Relaxed structures: C2/c SrGeO3(11-1) on F-43m BN(100)

1 cell of SrGeO3(11-1) on 12 of BN(100), with [1-10] along [001]; the film is strained by +0.1% and −4.3% in the plane and +2.3% along its normal. The learned potential PET-MAD placed the film on the substrate, for up to three pairs of terminations. DFT then relaxed up to 6 Å on each side of the interface, with the rest of the substrate held and the rest of the film rigid, and the same atoms of each slab alone.

The interface (96 B, 24 Ge, 96 N, 72 O and 24 Sr atoms), relaxed in r2SCAN+rVV10:
312
Lattice="5.1061 5.1061 0 -7.6592 7.6592 0 0 0 53.76" pbc="T T F"
N -0.002 3.834 6.877
N -2.555 6.387 6.877
N 2.551 6.387 6.877
N -5.109 8.94 6.877
N -0.002 8.94 6.877
N -2.555 11.493 6.877
B -0.996 3.83 7.83
B 0.99 3.831 7.83
B -3.549 6.383 7.83
B -1.563 6.384 7.83
B 1.557 6.383 7.83
B 3.543 6.384 7.83
B -6.102 8.936 7.83
B -4.116 8.937 7.83
B -0.996 8.936 7.83
B 0.99 8.937 7.83
B -3.549 11.489 7.83
B -1.563 11.49 7.83
N -1.277 2.553 8.656
N 1.275 2.553 8.656
N -3.83 5.106 8.656
N -1.278 5.106 8.656
N 1.276 5.106 8.656
N 3.828 5.106 8.656
N -6.383 7.659 8.656
N -3.831 7.659 8.656
N -1.277 7.659 8.656
N 1.275 7.659 8.656
N -3.83 10.212 8.656
N -1.278 10.212 8.656
B 0 0.021 9.579
B 0 2.533 9.58
B -2.553 2.574 9.579
B 2.553 2.574 9.579
B -5.106 5.127 9.579
B -2.553 5.086 9.58
B 0 5.127 9.579
B 2.553 5.086 9.58
B -5.106 7.639 9.58
B 0 7.639 9.58
B -2.553 7.681 9.579
B -2.553 10.192 9.58
N -0.001 1.276 10.47
N -2.554 3.829 10.47
N -0.001 3.83 10.46
N 2.553 3.829 10.47
N -5.107 6.383 10.47
N -2.554 6.383 10.46
N -0.001 6.382 10.47
N 2.553 6.383 10.46
N -5.107 8.936 10.46
N -2.554 8.935 10.47
N -0.001 8.936 10.46
N -2.554 11.489 10.46
B -1.276 1.276 11.37
B 1.276 1.276 11.37
B -3.83 3.83 11.37
B -1.276 3.83 11.37
B 1.277 3.83 11.37
B 3.83 3.83 11.37
B -6.383 6.383 11.37
B -3.83 6.383 11.37
B -1.276 6.383 11.37
B 1.276 6.383 11.37
B -3.83 8.936 11.37
B -1.276 8.936 11.37
N -1.276 2.553 12.272
N 1.277 2.553 12.272
N -3.83 5.106 12.272
N -1.276 5.106 12.272
N 1.277 5.106 12.272
N 3.83 5.106 12.272
N -6.383 7.659 12.272
N -3.83 7.659 12.272
N -1.276 7.659 12.272
N 1.277 7.659 12.272
N -3.83 10.212 12.272
N -1.277 10.212 12.272
B 0 0 13.175
B -2.553 2.553 13.175
B 0 2.553 13.175
B 2.553 2.553 13.175
B -5.106 5.106 13.175
B -2.553 5.106 13.175
B 0 5.106 13.175
B 2.553 5.106 13.175
B -5.106 7.659 13.175
B -2.553 7.659 13.175
B 0 7.659 13.175
B -2.553 10.212 13.175
N 0 1.276 14.078
N -2.553 3.83 14.078
N 0 3.83 14.078
N 2.553 3.83 14.078
N -5.106 6.383 14.078
N -2.553 6.383 14.078
N 0 6.383 14.078
N 2.553 6.383 14.078
N -5.106 8.936 14.078
N -2.553 8.936 14.078
N 0 8.936 14.078
N -2.553 11.489 14.078
B -1.276 1.276 14.98
B 1.276 1.276 14.98
B -3.83 3.83 14.98
B -1.276 3.83 14.98
B 1.277 3.83 14.98
B 3.83 3.83 14.98
B -6.383 6.383 14.98
B -3.83 6.383 14.98
B -1.276 6.383 14.98
B 1.276 6.383 14.98
B -3.83 8.936 14.98
B -1.276 8.936 14.98
N -1.276 2.553 15.883
N 1.277 2.553 15.883
N -3.83 5.106 15.883
N -1.276 5.106 15.883
N 1.277 5.106 15.883
N 3.83 5.106 15.883
N -6.383 7.659 15.883
N -3.83 7.659 15.883
N -1.276 7.659 15.883
N 1.277 7.659 15.883
N -3.83 10.212 15.883
N -1.277 10.212 15.883
B 0 0 16.786
B -2.553 2.553 16.786
B 0 2.553 16.786
B 2.553 2.553 16.786
B -5.106 5.106 16.786
B -2.553 5.106 16.786
B 0 5.106 16.786
B 2.553 5.106 16.786
B -5.106 7.659 16.786
B -2.553 7.659 16.786
B 0 7.659 16.786
B -2.553 10.212 16.786
N 0.001 1.266 17.7
N -2.551 3.822 17.681
N -0.005 3.825 17.684
N 2.538 3.823 17.681
N -5.094 6.388 17.683
N -2.546 6.389 17.682
N -0.004 6.39 17.689
N 2.551 6.385 17.683
N -5.105 8.935 17.691
N -2.551 8.948 17.695
N -0.001 8.932 17.682
N -2.551 11.489 17.69
B -1.259 3.814 18.578
B 1.248 3.81 18.584
B 3.828 3.831 18.593
B 3.815 6.348 18.608
B -6.384 6.392 18.599
B -3.802 6.394 18.566
B -1.292 6.397 18.578
B 1.292 6.382 18.576
B -6.365 8.902 18.619
B 1.263 8.924 18.562
B -3.845 8.98 18.601
B -1.264 8.976 18.595
N -3.809 5.087 19.446
N -1.286 2.547 19.514
N 1.252 2.518 19.52
N -1.274 5.112 19.479
N 1.257 5.114 19.481
N 3.794 5.089 19.483
N -6.337 7.641 19.527
N -3.796 7.69 19.513
N -1.28 7.687 19.519
N 1.273 7.657 19.512
N -3.857 10.226 19.515
N -1.247 10.225 19.5
B -2.55 2.836 20.337
B 2.512 2.838 20.335
B -2.546 4.839 20.275
B 2.537 4.831 20.294
B -5.062 5.359 20.283
B -0.001 5.377 20.326
B -5.066 7.363 20.341
B -2.541 7.984 20.318
B -0.032 2.208 20.375
B -0.004 7.381 20.355
B -2.542 10.296 20.531
B -7.636 7.639 20.58
N -2.546 3.869 21.245
N -4.852 6.327 21.239
N -0.096 1.232 21.306
N 2.396 3.855 21.264
N -0.047 6.367 21.265
N -2.519 8.991 21.298
O -2.536 11.492 21.254
O -4.632 8.305 23.122
Ge -2.927 8.764 23.088
Sr -2.989 5.49 23.349
Sr 3.868 4.832 23.427
O -1.893 7.589 23.721
O 1.212 8.442 23.914
O -2.836 10.184 24.154
Ge -5.328 7.583 24.61
O -6.987 7.89 24.62
Ge -2.709 2.859 25.026
O -4.647 6.064 25.042
O 3.436 6.626 24.951
O -1.576 4.297 25.166
O 2.846 3.783 25.624
Sr -0.672 8.918 25.566
Sr 0.575 2.483 25.671
Ge -3.697 10.147 25.804
O -4.755 8.697 25.922
O -1.509 6.9 26.513
Ge -1.108 5.267 26.632
O 1.532 7.718 26.574
O -2.542 9.881 27.018
O 0.386 4.585 27.121
Sr 2.594 5.517 27.456
Sr -3.796 6.888 27.564
O -0.126 1.605 27.792
O -2.219 4.756 27.953
O 0.171 9.646 28.024
Ge -3.543 3.566 28.094
Ge -7.149 8.154 28.928
O -5.736 7.219 28.965
O 4.333 4.353 29.101
O 2.141 7.566 29.245
Sr -1.756 9.926 29.441
Sr -0.482 3.62 29.494
O -2.81 7.479 29.735
O 1.756 4.459 29.874
O 0.634 1.417 30.472
Ge 3.256 3.96 30.49
Ge -1.746 6.899 30.928
O -0.832 5.474 30.977
O -0.536 8.224 31.095
O -3.878 10.122 31.115
Sr 1.534 6.658 31.47
Sr -4.849 7.935 31.471
O 3.604 5.09 31.848
O -0.714 10.852 31.83
Ge -0.293 1.309 32.014
O -1.21 2.733 31.964
O -2.675 6.794 32.468
Ge -0.19 9.355 32.452
O 1.311 8.856 33.066
O -6.891 8.389 33.209
Sr -1.557 4.589 33.448
Sr -2.834 11.049 33.5
O 0.922 5.747 33.694
O -1.266 8.961 33.841
Ge -2.552 7.714 34.013
O -3.963 8.651 33.977
O 2.914 3.711 34.902
Ge 1.501 4.646 34.865
O 0.218 3.398 35.038
O -1.974 6.61 35.182
Sr 0.509 7.77 35.431
Sr -5.871 8.97 35.379
O -1.819 11.63 35.672
O -2.359 3.504 35.811
Ge -0.86 3.004 36.427
O 1.625 5.567 36.409
Ge -5.862 5.944 36.865
O 0.159 9.624 36.914
O -4.651 7.268 37.032
O -0.334 1.508 37.052
Sr 3.801 4.426 37.408
Sr -2.581 5.702 37.407
O -0.511 4.134 37.785
O -4.83 9.897 37.767
O -0.219 6.883 37.901
Ge 0.698 5.46 37.951
Ge -4.305 8.399 38.389
O -1.684 10.944 38.405
O -2.804 7.901 39.003
O 1.759 4.88 39.146
Sr 0.71 2.435 39.437
Sr -0.566 8.74 39.385
O -3.193 4.792 39.631
O -5.381 8.005 39.778
O 4.687 5.142 39.914
Ge -6.667 6.758 39.95
Ge -2.609 3.714 40.828
O -1.196 2.779 40.872
O 1.19 7.585 40.998
O -0.907 10.769 41.086
Sr 2.76 5.472 41.317
Sr -3.628 6.855 41.399
O 1.724 2.965 41.572
O -1.421 7.696 41.708
Ge 0.072 7.193 42.343
O -2.588 4.646 42.372
Ge -4.917 10.117 42.831
O -3.72 11.45 42.938
O 0.631 5.705 42.973
O -3.905 8.729 43.003
Sr -1.604 9.989 43.212
Sr -0.392 3.511 43.541
O 3.733 6.379 43.733
O 0.305 8.326 43.732
Ge -3.487 4.477 43.936
O -4.365 5.931 43.983
O 1.774 2.436 44.321
Ge 4.303 4.875 44.343
O -6.879 6.92 44.669
O -2.463 3.752 45.068
Sr 1.677 6.512 45.201
Sr -4.898 7.909 45.287
O 3.242 4.577 45.725
O 0.587 4.362 45.863
Ge 1.941 3.321 45.971
O -5.21 9.672 46.903

The strained slab of C2/c SrGeO3(11-1) alone (24 Ge, 72 O and 24 Sr atoms), relaxed in r2SCAN+rVV10:
120
Lattice="5.1061 5.1061 0 -7.6592 7.6592 0 0 0 38.4" pbc="T T F"
O -3.481 10.378 6.739
Ge -2.984 9.072 7.684
O -1.633 8.027 7.809
O -4.3 7.834 7.931
Sr 3.831 4.482 8.359
Sr -2.729 5.884 8.438
O 1.392 8.644 8.581
O -6.945 8.017 8.976
Ge -5.357 7.514 9.306
O -2.829 9.961 9.334
Ge -2.678 2.814 9.704
O 3.308 6.464 9.668
O -1.365 4.072 9.908
O -4.77 6.014 9.918
Sr -0.666 8.886 10.113
Sr 0.545 2.406 10.425
O 2.843 3.665 10.639
O -1.691 6.691 10.669
O -5.001 8.603 10.711
Ge -3.802 9.935 10.818
Ge -1.126 5.202 11.298
O 1.531 7.752 11.269
O 0.367 4.692 11.932
O -2.785 9.424 12.079
Sr 2.571 5.542 12.243
Sr -3.814 6.923 12.326
O -0.153 1.627 12.552
O -2.247 4.808 12.641
Ge -3.558 3.575 12.814
O 0.135 9.618 12.764
Ge 0.504 0.528 13.689
O -5.743 7.253 13.726
O 4.326 4.386 13.863
O 2.135 7.599 14.006
Sr -1.763 9.959 14.203
Sr -0.489 3.653 14.255
O -2.817 7.512 14.496
O 1.75 4.492 14.635
O 0.628 1.45 15.234
Ge 3.249 3.993 15.252
O -0.839 5.507 15.739
Ge -1.753 6.933 15.689
O -0.543 8.257 15.856
O -3.885 10.155 15.876
Sr 1.528 6.691 16.232
Sr -4.856 7.968 16.232
O 3.598 5.123 16.609
O -0.721 10.886 16.591
O -1.217 2.766 16.725
Ge -0.3 1.343 16.775
O -2.681 6.827 17.229
Ge -0.196 9.388 17.213
O 1.304 8.89 17.828
O 0.761 0.763 17.97
Sr -1.564 4.622 18.209
Sr -2.841 11.083 18.262
O 0.915 5.781 18.456
O -1.273 8.994 18.602
O -3.97 8.684 18.738
Ge -2.558 7.747 18.775
Ge 1.495 4.679 19.626
O 2.908 3.744 19.663
O 0.211 3.431 19.8
O -1.98 6.643 19.943
Sr -5.878 9.003 20.14
Sr 0.502 7.803 20.192
O -1.826 11.663 20.433
O -2.365 3.537 20.572
Ge -0.866 3.038 21.189
O 1.619 5.6 21.171
Ge -5.868 5.977 21.626
O 0.152 9.658 21.676
O -0.341 1.541 21.813
O -4.658 7.301 21.793
Sr 3.795 4.46 22.169
Sr -2.587 5.736 22.169
O -0.517 4.167 22.546
O -4.836 9.93 22.528
Ge 0.691 5.493 22.712
O -0.226 6.916 22.662
Ge -4.312 8.432 23.151
O -1.69 10.977 23.166
O -2.811 7.934 23.765
O 1.752 4.913 23.907
Sr -0.572 8.773 24.146
Sr 0.704 2.468 24.199
O -3.2 4.825 24.393
O -5.388 8.039 24.54
O 4.681 5.175 24.675
Ge -6.673 6.791 24.712
O -1.203 2.812 25.633
Ge -2.615 3.747 25.589
O 1.183 7.618 25.759
O -0.913 10.802 25.848
Sr 2.753 5.505 26.079
Sr -3.634 6.888 26.161
O 1.717 2.998 26.333
O -1.428 7.729 26.469
O -2.595 4.679 27.134
Ge 0.066 7.226 27.104
Ge -4.923 10.15 27.593
O 0.625 5.738 27.735
O -3.726 11.483 27.699
O -3.912 8.762 27.765
Sr -1.611 10.022 27.973
Sr -0.398 3.545 28.303
O 3.727 6.412 28.494
O 0.299 8.359 28.493
Ge -3.494 4.51 28.697
O -4.371 5.965 28.744
O 1.767 2.469 29.083
Ge 4.296 4.908 29.105
O -6.885 6.953 29.43
O -2.469 3.786 29.829
Sr 1.67 6.545 29.963
Sr -4.904 7.942 30.048
O 3.236 4.61 30.487
O 0.58 4.395 30.624
Ge 1.934 3.354 30.732
O -5.217 9.706 31.664
